Relaxed structures from a DFT study of Ti on Si's site paired with one Si vacancy in Ti5Si3 (P63/mcm)

They can include metastable forms and reference structures, such as a clean host or a free molecule. Learned potentials proposed many of the starting structures, and made any amorphous part.

A periodic cell (Si52Ti91), relaxed in r2SCAN:
143
Lattice="0 -12.8936 0 11.1662 -6.4468 0 0 0 15.3351" pbc="T T T"
Ti 11.154 -14.922 0.033
Ti 11.154 -10.865 0.033
Ti 2.17 -6.447 1.074
Si 9.691 -16.818 1.2
Si 2.276 -8.987 1.194
Si 9.691 -8.968 1.2
Ti 9.308 -6.446 1.245
Si 2.276 -3.906 1.193
Si 6.011 -15.401 1.279
Ti 8.423 -14.432 1.326
Si 2.912 -12.893 1.304
Ti 5.578 -12.893 1.275
Ti 8.423 -11.354 1.326
Ti 0.931 -11.278 1.303
Si 6.011 -10.386 1.279
Ti 4.67 -8.079 1.271
Si 6.643 -6.446 1.299
Ti 4.671 -4.814 1.271
Ti 0.931 -1.615 1.303
Ti 10.842 -12.893 2.03
Ti 7.459 -17.174 2.559
Ti 3.702 -10.727 2.551
Ti 0.012 -8.81 2.557
Ti 7.459 -8.613 2.559
Ti 0.012 -4.083 2.557
Ti 3.701 -2.166 2.551
Ti 10.234 -17.726 3.803
Ti 6.492 -14.528 3.843
Si 4.523 -12.893 3.81
Ti 6.492 -11.259 3.843
Si 5.151 -8.956 3.83
Ti 10.234 -8.061 3.803
Ti 2.737 -8.007 3.776
Ti 5.575 -6.446 3.838
Si 8.247 -6.446 3.807
Ti 2.737 -4.886 3.776
Si 5.151 -3.937 3.83
Si 8.893 -15.427 3.894
Ti 1.854 -12.893 3.865
Si 1.471 -10.358 3.929
Si 8.893 -10.359 3.894
Si 1.471 -2.535 3.929
Ti 9.051 -12.893 3.998
Ti 3.735 -15.033 5.116
Ti 3.735 -10.753 5.116
Ti 7.42 -8.571 5.115
Ti 0.017 -8.427 5.062
Ti 0.017 -4.465 5.063
Ti 7.42 -4.322 5.115
Si 9.718 -16.796 6.329
Si 2.253 -8.961 6.324
Si 9.718 -8.991 6.329
Si 2.253 -3.932 6.324
Si 5.978 -15.429 6.403
Ti 8.356 -14.519 6.421
Si 2.924 -12.893 6.415
Ti 5.605 -12.893 6.374
Ti 0.938 -11.28 6.413
Ti 8.356 -11.268 6.421
Si 5.978 -10.358 6.403
Ti 4.647 -8.05 6.392
Si 6.638 -6.446 6.415
Ti 9.313 -6.446 6.371
Ti 4.647 -4.843 6.392
Ti 0.938 -1.613 6.413
Si 10.33 -12.893 6.458
Ti 1.888 -6.446 6.472
Ti 7.456 -17.186 7.667
Ti 3.708 -10.729 7.666
Ti 0.006 -8.605 7.651
Ti 7.456 -8.6 7.667
Ti 0.006 -4.287 7.652
Ti 3.708 -2.164 7.666
Ti 10.235 -17.724 8.928
Ti 6.513 -14.505 8.948
Si 4.523 -12.893 8.919
Ti 6.513 -11.282 8.948
Si 5.182 -8.973 8.94
Ti 2.787 -8.059 8.921
Ti 10.235 -8.062 8.928
Si 0.795 -6.446 8.945
Si 8.252 -6.446 8.925
Ti 2.787 -4.833 8.921
Si 5.182 -3.92 8.94
Si 8.905 -15.416 8.96
Ti 1.854 -12.893 8.961
Ti 9.305 -12.893 8.966
Si 1.454 -10.367 8.958
Si 8.905 -10.37 8.96
Ti 5.58 -6.446 8.954
Si 1.454 -2.526 8.958
Ti 3.724 -15.035 10.218
Ti 11.165 -15.04 10.222
Ti 3.723 -10.751 10.218
Ti 11.165 -10.747 10.222
Ti 7.446 -8.589 10.22
Ti 7.446 -4.303 10.22
Si 9.715 -16.813 11.487
Si 5.987 -15.42 11.5
Ti 8.377 -14.505 11.515
Si 2.916 -12.893 11.512
Ti 5.586 -12.893 11.486
Si 10.365 -12.893 11.506
Ti 0.933 -11.279 11.511
Ti 8.377 -11.281 11.515
Si 5.987 -10.366 11.5
Si 2.263 -8.97 11.475
Si 9.715 -8.973 11.487
Ti 4.655 -8.057 11.491
Ti 1.861 -6.446 11.478
Si 6.645 -6.446 11.521
Ti 9.314 -6.446 11.484
Ti 4.655 -4.836 11.491
Si 2.263 -3.923 11.475
Ti 0.933 -1.614 11.511
Ti 7.459 -17.175 12.775
Ti 3.714 -10.741 12.771
Ti 0.002 -8.596 12.788
Ti 7.459 -8.611 12.775
Ti 0.002 -4.297 12.788
Ti 3.714 -2.152 12.771
Ti 10.235 -17.731 14.03
Ti 6.524 -14.495 14.046
Si 4.533 -12.893 14.022
Ti 9.301 -12.893 14.041
Ti 6.524 -11.291 14.046
Si 5.191 -8.984 14.038
Ti 2.816 -8.068 14.002
Ti 10.235 -8.055 14.03
Si 0.843 -6.446 14.038
Si 8.243 -6.446 14.029
Ti 2.816 -4.825 14.002
Si 5.191 -3.909 14.038
Si 8.91 -15.412 14.103
Ti 1.859 -12.893 14.063
Si 1.458 -10.353 14.105
Si 8.91 -10.375 14.102
Ti 5.558 -6.447 14.073
Si 1.458 -2.54 14.105
Ti 3.752 -15.012 15.325
Ti 3.752 -10.775 15.325
Ti 7.43 -8.583 15.327
Ti 7.43 -4.309 15.327

A periodic cell (Si52Ti91), relaxed in r2SCAN:
143
Lattice="0 -12.8936 0 11.1662 -6.4468 0 0 0 15.3351" pbc="T T T"
Ti 11.158 -14.942 0.011
Ti 11.158 -10.844 0.011
Ti 2.032 -6.447 1.225
Si 9.711 -16.784 1.256
Si 6.004 -15.413 1.269
Ti 8.391 -14.463 1.298
Si 2.916 -12.893 1.283
Ti 5.588 -12.893 1.279
Ti 0.93 -11.275 1.281
Ti 8.391 -11.324 1.298
Si 6.004 -10.374 1.269
Si 2.267 -8.978 1.252
Si 9.711 -9.002 1.256
Ti 4.668 -8.068 1.267
Si 6.649 -6.446 1.276
Ti 9.33 -6.446 1.267
Ti 4.668 -4.825 1.267
Si 2.267 -3.915 1.252
Ti 0.93 -1.618 1.281
Ti 11.143 -15.022 2.534
Ti 11.143 -10.764 2.535
Ti 3.725 -10.738 2.548
Ti 3.725 -2.155 2.548
Ti 7.446 -17.191 2.553
Ti 7.446 -8.595 2.553
Ti 10.234 -17.712 3.821
Si 8.883 -15.428 3.836
Ti 6.49 -14.515 3.834
Ti 1.846 -12.893 3.831
Si 4.511 -12.893 3.828
Ti 6.49 -11.271 3.834
Si 1.459 -10.357 3.814
Si 8.883 -10.359 3.836
Si 5.177 -8.965 3.836
Ti 10.234 -8.074 3.821
Ti 2.797 -8.005 3.822
Ti 0.658 -6.446 3.837
Ti 5.601 -6.446 3.833
Si 8.265 -6.446 3.823
Ti 2.797 -4.888 3.822
Si 5.177 -3.928 3.836
Si 1.459 -2.535 3.814
Ti 9.029 -12.893 3.991
Ti 11.152 -15.076 5.11
Ti 3.715 -10.742 5.11
Ti 11.152 -10.71 5.11
Ti 7.436 -8.579 5.115
Ti 7.436 -4.314 5.115
Ti 3.715 -2.15 5.11
Si 10.379 -12.893 6.294
Si 9.703 -16.82 6.393
Si 5.979 -15.427 6.392
Ti 8.363 -14.514 6.409
Si 2.92 -12.893 6.387
Ti 5.604 -12.893 6.372
Ti 0.931 -11.283 6.381
Ti 8.363 -11.272 6.409
Si 5.979 -10.359 6.392
Si 2.268 -8.977 6.399
Si 9.703 -8.966 6.393
Ti 4.655 -8.057 6.4
Ti 1.893 -6.446 6.408
Si 6.637 -6.446 6.405
Ti 9.307 -6.446 6.393
Ti 4.655 -4.835 6.4
Si 2.268 -3.915 6.399
Ti 0.931 -1.61 6.381
Ti 3.724 -15.039 7.67
Ti 11.16 -15.034 7.67
Ti 11.16 -10.753 7.67
Ti 3.724 -10.747 7.67
Ti 7.445 -8.595 7.675
Ti 7.445 -4.298 7.675
Ti 10.239 -17.729 8.945
Ti 6.518 -14.501 8.949
Si 4.529 -12.893 8.942
Ti 9.324 -12.893 8.923
Ti 6.518 -11.285 8.949
Si 1.461 -10.367 8.937
Ti 10.239 -8.058 8.946
Si 8.252 -6.446 8.949
Si 1.461 -2.526 8.937
Si 8.905 -15.419 8.955
Ti 1.863 -12.893 8.951
Si 8.905 -10.367 8.955
Si 5.183 -8.976 8.951
Ti 2.798 -8.061 8.952
Si 0.815 -6.447 8.956
Ti 5.582 -6.446 8.954
Ti 2.798 -4.832 8.952
Si 5.183 -3.917 8.951
Ti 3.721 -15.039 10.227
Ti 3.721 -10.748 10.227
Ti 0.007 -8.601 10.222
Ti 7.446 -8.594 10.228
Ti 0.007 -4.292 10.223
Ti 7.446 -4.299 10.228
Si 9.713 -16.814 11.498
Si 5.987 -15.418 11.504
Ti 8.381 -14.506 11.51
Si 2.917 -12.893 11.512
Ti 5.586 -12.893 11.502
Si 10.371 -12.893 11.475
Ti 0.934 -11.278 11.512
Ti 8.381 -11.281 11.51
Si 5.987 -10.368 11.504
Si 2.266 -8.97 11.498
Si 9.713 -8.973 11.498
Ti 4.657 -8.058 11.505
Ti 1.864 -6.447 11.502
Si 6.646 -6.446 11.515
Ti 9.314 -6.447 11.5
Ti 4.657 -4.835 11.505
Si 2.266 -3.923 11.498
Ti 0.934 -1.615 11.512
Ti 7.457 -17.182 12.782
Ti 11.163 -15.046 12.79
Ti 3.717 -10.74 12.781
Ti 11.163 -10.741 12.791
Ti 7.457 -8.604 12.782
Ti 3.717 -2.153 12.781
Si 4.523 -12.893 14.048
Ti 9.296 -12.893 13.967
Ti 2.814 -8.064 14.038
Si 0.831 -6.446 14.026
Ti 2.814 -4.829 14.038
Ti 10.231 -17.717 14.057
Si 8.906 -15.4 14.089
Ti 6.516 -14.494 14.052
Ti 1.849 -12.893 14.065
Ti 6.516 -11.292 14.052
Si 1.452 -10.354 14.093
Si 8.906 -10.387 14.089
Si 5.193 -8.979 14.053
Ti 10.231 -8.07 14.057
Ti 5.576 -6.446 14.064
Si 8.252 -6.447 14.051
Si 5.193 -3.914 14.053
Si 1.452 -2.539 14.093
Ti 7.45 -17.19 15.331
Ti 3.734 -15.034 15.332
Ti 3.734 -10.752 15.332
Ti 7.45 -8.597 15.331

A periodic cell (Si52Ti91), relaxed in r2SCAN:
143
Lattice="0 -12.8936 0 11.1662 -6.4468 0 0 0 15.3351" pbc="T T T"
Ti 3.681 -10.708 0.01
Ti 0.015 -8.489 0.005
Si 3.026 -6.366 0.311
Si 9.699 -8.996 1.138
Si 9.7 -16.822 1.188
Ti 9.321 -6.456 1.243
Si 5.984 -15.407 1.262
Ti 8.327 -14.526 1.287
Si 2.918 -12.869 1.299
Ti 5.587 -12.885 1.269
Si 10.259 -12.92 1.337
Ti 8.317 -11.291 1.289
Ti 0.941 -11.245 1.282
Si 5.967 -10.361 1.274
Si 6.667 -6.454 1.342
Ti 2.208 -4.022 1.26
Ti 0.881 -1.512 1.274
Si 2.257 -8.857 1.354
Ti 4.687 -8.062 1.377
Ti 4.716 -4.818 1.383
Ti 1.473 -6.499 2.424
Ti 11.092 -15.139 2.53
Ti 11.01 -10.706 2.516
Ti 7.476 -17.162 2.558
Ti 3.746 -15.044 2.557
Ti 3.718 -10.724 2.564
Ti 7.49 -8.637 2.555
Si 1.471 -2.575 3.674
Ti 10.242 -17.734 3.79
Ti 6.531 -14.483 3.834
Si 4.519 -12.892 3.829
Ti 9.312 -12.901 3.813
Ti 6.52 -11.305 3.847
Si 1.454 -10.382 3.829
Ti 10.238 -8.071 3.794
Si 8.266 -6.453 3.792
Si 8.91 -15.41 3.897
Ti 1.842 -12.902 3.86
Si 8.897 -10.391 3.919
Si 5.224 -8.991 3.863
Ti 5.618 -6.454 3.901
Si 5.231 -3.911 3.894
Ti 2.854 -8.123 3.982
Ti 2.887 -4.85 3.991
Ti 3.724 -10.749 5.122
Ti 7.459 -8.584 5.122
Ti 0.077 -8.473 5.057
Ti 0.076 -4.419 5.053
Ti 7.474 -4.316 5.122
Ti 3.702 -2.154 5.114
Si 9.738 -16.791 6.327
Si 9.735 -9.001 6.322
Ti 0.957 -1.647 6.343
Si 5.994 -15.423 6.37
Ti 8.373 -14.501 6.403
Si 2.915 -12.899 6.393
Ti 5.586 -12.896 6.384
Si 10.36 -12.894 6.412
Ti 0.945 -11.28 6.387
Ti 8.37 -11.292 6.411
Si 5.993 -10.368 6.39
Si 2.275 -8.971 6.428
Ti 4.675 -8.053 6.41
Ti 1.9 -6.457 6.376
Si 6.676 -6.448 6.43
Ti 9.352 -6.449 6.365
Ti 4.683 -4.843 6.419
Si 2.28 -3.942 6.42
Ti 0 -8.607 7.646
Ti 0.001 -4.287 7.638
Ti 7.474 -17.173 7.669
Ti 3.732 -15.043 7.66
Ti 3.727 -10.75 7.669
Ti 7.472 -8.609 7.67
Ti 10.241 -17.713 8.934
Ti 6.519 -14.498 8.944
Ti 1.852 -12.895 8.941
Si 4.531 -12.892 8.933
Ti 9.316 -12.89 8.939
Ti 6.518 -11.285 8.949
Si 1.46 -10.361 8.942
Si 8.905 -10.373 8.949
Ti 2.797 -8.055 8.937
Ti 10.248 -8.066 8.926
Si 0.8 -6.446 8.888
Si 8.265 -6.445 8.923
Ti 2.805 -4.845 8.918
Si 5.196 -3.915 8.943
Si 1.468 -2.535 8.943
Si 8.906 -15.406 8.954
Si 5.193 -8.977 8.952
Ti 5.596 -6.446 8.96
Ti 7.454 -17.191 10.222
Ti 3.733 -15.024 10.211
Ti 11.164 -15.028 10.217
Ti 3.717 -10.753 10.213
Ti 11.156 -10.751 10.205
Ti 7.453 -8.586 10.223
Si 2.257 -8.959 11.45
Ti 1.866 -6.444 11.381
Si 2.265 -3.929 11.388
Si 9.716 -16.794 11.509
Si 5.98 -15.416 11.512
Ti 8.362 -14.496 11.502
Si 2.903 -12.89 11.507
Ti 5.577 -12.888 11.495
Si 10.341 -12.881 11.493
Ti 0.928 -11.272 11.497
Ti 8.357 -11.274 11.502
Si 5.973 -10.359 11.496
Si 9.717 -8.976 11.497
Ti 4.645 -8.043 11.49
Si 6.646 -6.443 11.54
Ti 9.325 -6.44 11.485
Ti 4.659 -4.832 11.469
Ti 0.945 -1.642 11.535
Ti 7.451 -17.173 12.774
Ti 3.698 -10.722 12.772
Ti 7.44 -8.611 12.774
Ti 0.01 -8.519 12.778
Ti 0.026 -4.326 12.756
Ti 3.685 -2.153 12.764
Ti 2.81 -4.795 13.772
Ti 2.779 -8.125 13.901
Ti 10.223 -17.738 14.036
Si 4.513 -12.87 14.038
Ti 6.519 -11.276 14.05
Ti 10.225 -8.048 14.009
Si 8.217 -6.447 14.024
Si 5.184 -3.891 14.047
Si 8.916 -15.42 14.078
Ti 6.522 -14.484 14.051
Ti 1.824 -12.886 14.055
Ti 9.24 -12.895 14.075
Si 8.921 -10.361 14.084
Si 1.419 -10.348 14.05
Si 5.171 -8.98 14.064
Ti 5.499 -6.441 14.123
Si 1.451 -2.582 14.214
Ti 3.731 -14.991 15.328
Ti 7.414 -8.577 15.327
Ti 0.04 -4.506 15.296
Ti 7.415 -4.315 15.331

A periodic cell (Si52Ti91), relaxed in r2SCAN:
143
Lattice="0 -12.8936 0 11.1662 -6.4468 0 0 0 15.3351" pbc="T T T"
Ti 3.661 -10.691 0.008
Ti 3.661 -2.203 0.008
Ti 1.823 -6.447 0.936
Si 2.914 -12.894 1.246
Ti 4.644 -8.114 1.198
Ti 4.644 -4.78 1.198
Si 9.707 -16.807 1.258
Si 5.957 -15.416 1.295
Ti 8.355 -14.499 1.263
Ti 5.579 -12.894 1.301
Ti 0.903 -11.341 1.269
Ti 8.355 -11.288 1.263
Si 5.958 -10.371 1.294
Si 9.708 -8.98 1.258
Si 6.611 -6.447 1.277
Ti 9.296 -6.447 1.26
Ti 0.904 -1.554 1.27
Si 10.395 -12.894 1.403
Ti 0.087 -8.659 2.514
Ti 7.442 -8.591 2.548
Ti 7.442 -4.303 2.548
Ti 0.086 -4.235 2.514
Ti 3.689 -10.759 2.568
Si 3.501 -6.447 2.62
Ti 3.689 -2.135 2.568
Ti 0.838 -6.447 3.685
Ti 10.231 -17.758 3.831
Si 8.927 -15.434 3.798
Ti 6.531 -14.498 3.839
Ti 1.866 -12.894 3.848
Si 4.54 -12.894 3.846
Ti 9.203 -12.894 3.806
Ti 6.531 -11.29 3.839
Si 1.446 -10.431 3.811
Si 8.927 -10.353 3.798
Si 5.193 -8.994 3.81
Ti 10.231 -8.03 3.831
Si 8.254 -6.447 3.828
Si 5.192 -3.9 3.81
Si 1.445 -2.462 3.811
Ti 5.643 -6.447 3.924
Ti 2.785 -8.2 4.104
Ti 2.785 -4.692 4.103
Ti 7.453 -17.187 5.111
Ti 3.73 -15.039 5.127
Ti 3.73 -10.748 5.127
Ti 0.031 -8.632 5.096
Ti 7.453 -8.6 5.111
Ti 0.031 -4.262 5.096
Si 10.419 -12.894 6.229
Si 9.716 -16.818 6.389
Si 6.003 -15.412 6.386
Ti 8.389 -14.501 6.385
Si 2.919 -12.894 6.399
Ti 5.593 -12.894 6.392
Ti 0.937 -11.288 6.381
Ti 8.39 -11.286 6.385
Si 6.003 -10.376 6.386
Si 9.716 -8.969 6.389
Ti 4.672 -8.076 6.429
Si 6.651 -6.447 6.416
Ti 9.322 -6.447 6.395
Ti 4.673 -4.818 6.429
Ti 0.937 -1.606 6.381
Si 2.275 -8.996 6.53
Ti 1.928 -6.447 6.451
Si 2.276 -3.898 6.529
Ti 7.451 -17.186 7.673
Ti 3.752 -15.018 7.687
Ti 11.143 -15.016 7.668
Ti 3.752 -10.77 7.687
Ti 11.143 -10.771 7.668
Ti 7.451 -8.602 7.673
Ti 10.24 -17.728 8.939
Si 8.9 -15.416 8.945
Ti 1.86 -12.894 8.947
Ti 9.317 -12.894 8.909
Si 1.465 -10.361 8.926
Si 8.9 -10.372 8.945
Ti 10.24 -8.059 8.939
Ti 5.579 -6.447 8.947
Si 8.25 -6.447 8.947
Si 1.465 -2.533 8.926
Ti 6.522 -14.497 8.953
Si 4.537 -12.894 8.971
Ti 6.522 -11.291 8.953
Si 5.189 -8.982 8.965
Ti 2.803 -8.056 8.977
Si 0.809 -6.447 8.965
Ti 2.803 -4.838 8.977
Si 5.189 -3.912 8.965
Ti 7.445 -17.188 10.226
Ti 3.723 -15.034 10.231
Ti 11.157 -15.045 10.213
Ti 3.723 -10.754 10.231
Ti 11.157 -10.743 10.213
Ti 7.445 -8.6 10.226
Si 9.702 -16.819 11.486
Si 5.983 -15.417 11.51
Ti 8.372 -14.501 11.503
Si 2.906 -12.894 11.497
Ti 5.573 -12.894 11.534
Si 10.366 -12.894 11.504
Ti 0.921 -11.289 11.497
Ti 8.372 -11.287 11.503
Si 5.983 -10.371 11.51
Si 2.253 -8.988 11.467
Si 9.702 -8.968 11.486
Ti 4.646 -8.06 11.503
Ti 1.866 -6.447 11.468
Si 6.638 -6.447 11.501
Ti 9.301 -6.447 11.504
Ti 4.646 -4.834 11.503
Si 2.253 -3.906 11.467
Ti 0.921 -1.605 11.497
Ti 7.444 -17.184 12.778
Ti 11.149 -15.063 12.763
Ti 3.715 -15.033 12.787
Ti 3.715 -10.755 12.787
Ti 11.149 -10.725 12.763
Ti 7.444 -8.604 12.778
Ti 2.789 -8.045 13.925
Si 0.809 -6.447 13.922
Ti 2.789 -4.85 13.925
Ti 10.219 -17.74 14.041
Ti 1.838 -12.894 14.043
Si 1.439 -10.375 14.039
Si 5.164 -8.974 14.04
Ti 10.22 -8.047 14.042
Ti 5.562 -6.447 14.036
Si 5.164 -3.92 14.04
Si 1.44 -2.52 14.039
Si 8.902 -15.412 14.073
Ti 6.507 -14.495 14.065
Si 4.504 -12.894 14.122
Ti 9.341 -12.894 14.096
Ti 6.507 -11.293 14.065
Si 8.902 -10.375 14.074
Si 8.23 -6.447 14.056
Ti 0.044 -8.579 15.3
Ti 7.423 -8.598 15.329
Ti 0.044 -4.315 15.3
Ti 7.423 -4.296 15.329

A periodic cell (Si52Ti91), relaxed in r2SCAN:
143
Lattice="0 -12.8936 0 11.1662 -6.4468 0 0 0 15.3351" pbc="T T T"
Ti 3.724 -2.188 0.009
Si 9.659 -8.924 1.17
Ti 4.695 -8.103 1.204
Ti 4.692 -4.797 1.227
Si 9.718 -16.787 1.266
Si 6 -15.406 1.278
Ti 8.364 -14.503 1.265
Si 2.926 -12.886 1.257
Ti 5.593 -12.894 1.292
Ti 0.922 -11.298 1.278
Ti 8.333 -11.287 1.286
Si 5.956 -10.374 1.304
Si 6.64 -6.453 1.262
Ti 9.298 -6.412 1.259
Ti 0.881 -1.528 1.269
Si 10.359 -12.891 1.404
Ti 2.113 -4.134 1.371
Si 3.006 -6.495 2.133
Ti 0.093 -8.666 2.535
Ti 7.44 -4.306 2.542
Ti 3.732 -15.046 2.55
Ti 3.684 -10.753 2.562
Ti 10.927 -10.612 2.562
Ti 7.453 -8.607 2.551
Ti 0.809 -6.381 3.598
Si 1.455 -2.547 3.665
Ti 10.23 -17.756 3.828
Si 8.927 -15.434 3.792
Ti 6.529 -14.495 3.83
Ti 1.849 -12.918 3.848
Si 4.516 -12.904 3.844
Ti 9.182 -12.89 3.811
Si 1.463 -10.426 3.834
Si 5.171 -8.986 3.789
Ti 10.218 -8.041 3.818
Ti 5.544 -6.448 3.82
Si 8.224 -6.449 3.824
Ti 6.483 -11.287 3.856
Si 8.84 -10.353 3.949
Si 5.22 -3.898 3.858
Ti 2.793 -8.123 4.039
Ti 2.862 -4.809 4.058
Ti 7.469 -17.187 5.111
Ti 3.731 -10.749 5.124
Ti 0.027 -8.609 5.081
Ti 7.401 -8.58 5.124
Ti 0.033 -4.272 5.116
Ti 3.688 -2.164 5.122
Si 10.4 -12.895 6.246
Ti 0.933 -1.631 6.346
Si 9.718 -16.811 6.389
Si 5.991 -15.419 6.364
Ti 8.379 -14.504 6.39
Si 2.907 -12.902 6.388
Ti 5.58 -12.896 6.391
Ti 0.934 -11.288 6.385
Ti 8.364 -11.299 6.433
Si 5.984 -10.371 6.415
Si 9.693 -8.979 6.369
Ti 4.659 -8.058 6.404
Ti 1.905 -6.454 6.429
Si 6.643 -6.436 6.384
Ti 9.317 -6.447 6.387
Ti 4.666 -4.826 6.429
Si 2.272 -8.991 6.486
Si 2.275 -3.918 6.504
Ti 7.45 -17.183 7.668
Ti 3.744 -15.027 7.678
Ti 11.151 -15.017 7.662
Ti 3.729 -10.77 7.683
Ti 11.139 -10.77 7.665
Ti 7.446 -8.59 7.675
Ti 10.238 -17.722 8.942
Si 8.907 -15.409 8.943
Ti 6.522 -14.496 8.947
Ti 1.854 -12.898 8.949
Ti 9.32 -12.892 8.93
Si 1.458 -10.364 8.933
Si 5.183 -8.981 8.947
Ti 10.24 -8.059 8.935
Ti 5.584 -6.447 8.938
Si 8.253 -6.442 8.944
Si 1.463 -2.537 8.92
Si 4.53 -12.898 8.968
Ti 6.515 -11.29 8.959
Si 8.9 -10.371 8.955
Ti 2.798 -8.059 8.97
Si 0.815 -6.446 8.965
Ti 2.805 -4.841 8.977
Si 5.191 -3.915 8.957
Ti 7.455 -17.178 10.22
Ti 3.719 -10.749 10.228
Ti 0.001 -8.592 10.223
Ti 7.446 -8.598 10.217
Ti 0.001 -4.299 10.22
Ti 3.722 -2.151 10.232
Si 9.719 -16.808 11.494
Si 5.988 -15.416 11.519
Ti 8.382 -14.498 11.503
Si 2.909 -12.899 11.5
Ti 5.575 -12.894 11.521
Si 10.382 -12.893 11.531
Ti 0.932 -11.28 11.51
Ti 8.377 -11.29 11.499
Si 5.984 -10.369 11.505
Si 2.266 -8.976 11.482
Si 9.707 -8.971 11.483
Ti 4.656 -8.05 11.494
Ti 1.873 -6.451 11.483
Si 6.655 -6.44 11.476
Ti 9.323 -6.443 11.491
Ti 4.665 -4.835 11.488
Si 2.271 -3.927 11.479
Ti 0.932 -1.625 11.516
Ti 7.471 -17.183 12.769
Ti 3.718 -10.749 12.78
Ti 0.007 -8.608 12.798
Ti 7.442 -8.593 12.761
Ti 0.005 -4.265 12.771
Ti 3.699 -2.154 12.786
Ti 2.853 -4.871 13.95
Ti 1.841 -12.909 14.041
Si 8.882 -10.362 14.047
Si 5.161 -8.965 14.028
Ti 2.8 -8.052 13.951
Ti 10.242 -8.05 14.012
Si 0.821 -6.423 14.002
Ti 5.624 -6.448 14.006
Si 8.26 -6.447 14.044
Si 5.214 -3.918 14.014
Ti 10.24 -17.735 14.052
Si 8.919 -15.408 14.076
Ti 6.53 -14.486 14.058
Si 4.512 -12.895 14.088
Ti 9.347 -12.889 14.122
Ti 6.498 -11.281 14.06
Si 1.46 -10.369 14.077
Si 1.47 -2.577 14.19
Ti 7.457 -17.191 15.323
Ti 11.101 -10.776 15.311
Ti 3.693 -10.712 15.333
Ti 0.036 -8.558 15.324
Ti 7.396 -8.593 15.311

A periodic cell (Si52Ti91), relaxed in r2SCAN:
143
Lattice="0 -12.8936 0 11.1662 -6.4468 0 0 0 15.3351" pbc="T T T"
Ti 11.119 -15.104 0.033
Ti 3.7 -10.737 0.004
Ti 7.427 -8.582 0.006
Ti 7.42 -4.303 0.006
Si 3.371 -6.39 0.068
Ti 0.112 -4.234 0.072
Si 10.362 -12.877 1.192
Si 9.699 -8.968 1.249
Si 9.678 -16.837 1.292
Si 5.948 -15.413 1.261
Ti 8.327 -14.497 1.29
Si 2.909 -12.901 1.297
Ti 5.58 -12.895 1.269
Ti 0.914 -11.299 1.298
Ti 8.35 -11.276 1.298
Si 5.98 -10.378 1.272
Si 2.242 -8.96 1.331
Ti 4.672 -8.119 1.338
Ti 9.29 -6.456 1.281
Si 6.616 -6.441 1.3
Ti 0.891 -1.553 1.289
Ti 4.655 -4.77 1.379
Ti 1.709 -6.444 1.878
Ti 7.42 -17.174 2.568
Ti 11.111 -15.051 2.554
Ti 3.721 -10.751 2.564
Ti 11.141 -10.71 2.566
Ti 7.45 -8.607 2.561
Ti 3.67 -2.198 2.556
Ti 10.234 -17.732 3.824
Ti 6.513 -14.502 3.831
Si 4.516 -12.911 3.808
Ti 9.311 -12.895 3.775
Ti 6.528 -11.316 3.837
Si 1.452 -10.352 3.819
Ti 10.223 -8.054 3.815
Si 8.238 -6.443 3.826
Si 1.439 -2.535 3.848
Si 8.903 -15.409 3.864
Ti 1.84 -12.889 3.856
Si 8.909 -10.381 3.861
Si 5.194 -8.995 3.856
Ti 2.819 -8.066 3.903
Ti 5.573 -6.453 3.866
Si 5.169 -3.921 3.865
Ti 2.81 -4.856 3.981
Ti 7.446 -17.188 5.116
Ti 3.716 -10.757 5.114
Ti 7.45 -8.598 5.114
Ti 0.047 -8.495 5.076
Ti 0.05 -4.409 5.062
Ti 3.713 -2.149 5.109
Si 9.727 -16.793 6.34
Si 9.727 -8.995 6.34
Si 5.984 -15.418 6.384
Ti 8.367 -14.499 6.393
Si 2.91 -12.894 6.395
Ti 5.58 -12.895 6.37
Si 10.356 -12.895 6.414
Ti 0.94 -11.273 6.386
Ti 8.37 -11.288 6.391
Si 5.986 -10.37 6.382
Si 2.272 -8.961 6.383
Ti 4.666 -8.052 6.393
Ti 1.895 -6.446 6.445
Si 6.662 -6.447 6.401
Ti 9.334 -6.447 6.372
Ti 4.663 -4.84 6.395
Si 2.266 -3.925 6.409
Ti 0.938 -1.619 6.387
Ti 0.004 -4.293 7.65
Ti 7.466 -17.178 7.659
Ti 3.722 -15.038 7.659
Ti 3.719 -10.744 7.657
Ti 0.009 -8.604 7.652
Ti 7.465 -8.607 7.658
Ti 10.241 -17.718 8.931
Si 8.907 -15.407 8.946
Ti 6.524 -14.491 8.935
Ti 1.854 -12.893 8.94
Si 4.534 -12.888 8.918
Ti 6.525 -11.29 8.941
Si 8.908 -10.375 8.946
Si 5.195 -8.978 8.926
Ti 2.803 -8.06 8.913
Ti 10.245 -8.065 8.928
Si 0.815 -6.446 8.924
Ti 5.588 -6.444 8.944
Si 8.259 -6.447 8.923
Ti 2.807 -4.837 8.902
Si 5.196 -3.909 8.925
Ti 9.332 -12.891 8.97
Si 1.463 -10.359 8.961
Si 1.465 -2.536 8.961
Ti 7.452 -17.19 10.211
Ti 3.748 -15.014 10.2
Ti 11.15 -15.014 10.219
Ti 3.743 -10.76 10.204
Ti 11.145 -10.771 10.217
Ti 7.454 -8.597 10.215
Si 2.271 -8.989 11.408
Si 2.272 -3.895 11.351
Si 9.706 -16.81 11.5
Si 5.998 -15.409 11.494
Ti 8.381 -14.489 11.494
Si 2.912 -12.89 11.49
Ti 5.586 -12.891 11.497
Ti 0.924 -11.29 11.499
Ti 8.386 -11.28 11.509
Si 5.995 -10.37 11.513
Si 9.72 -8.969 11.489
Ti 4.665 -8.071 11.461
Ti 1.922 -6.441 11.452
Si 6.643 -6.448 11.497
Ti 9.316 -6.444 11.484
Ti 4.667 -4.815 11.461
Ti 0.937 -1.607 11.506
Si 10.416 -12.887 11.664
Ti 3.724 -15.036 12.761
Ti 3.709 -10.749 12.764
Ti 0.018 -8.62 12.793
Ti 7.462 -8.604 12.774
Ti 0.035 -4.257 12.802
Ti 7.432 -4.293 12.771
Ti 2.794 -4.711 13.756
Ti 2.802 -8.203 13.897
Ti 6.508 -14.495 14.044
Ti 1.86 -12.875 14.045
Si 5.209 -9.013 14.045
Ti 10.222 -8.022 14.044
Ti 5.566 -6.454 14.024
Si 8.226 -6.441 14.049
Ti 10.218 -17.742 14.063
Si 8.886 -15.434 14.051
Si 4.526 -12.887 14.052
Ti 9.21 -12.898 14.09
Ti 6.537 -11.3 14.055
Si 1.43 -10.412 14.078
Si 8.934 -10.349 14.111
Si 5.182 -3.895 14.081
Si 1.444 -2.457 14.083
Ti 0.84 -6.443 14.218
Ti 3.68 -2.139 15.322
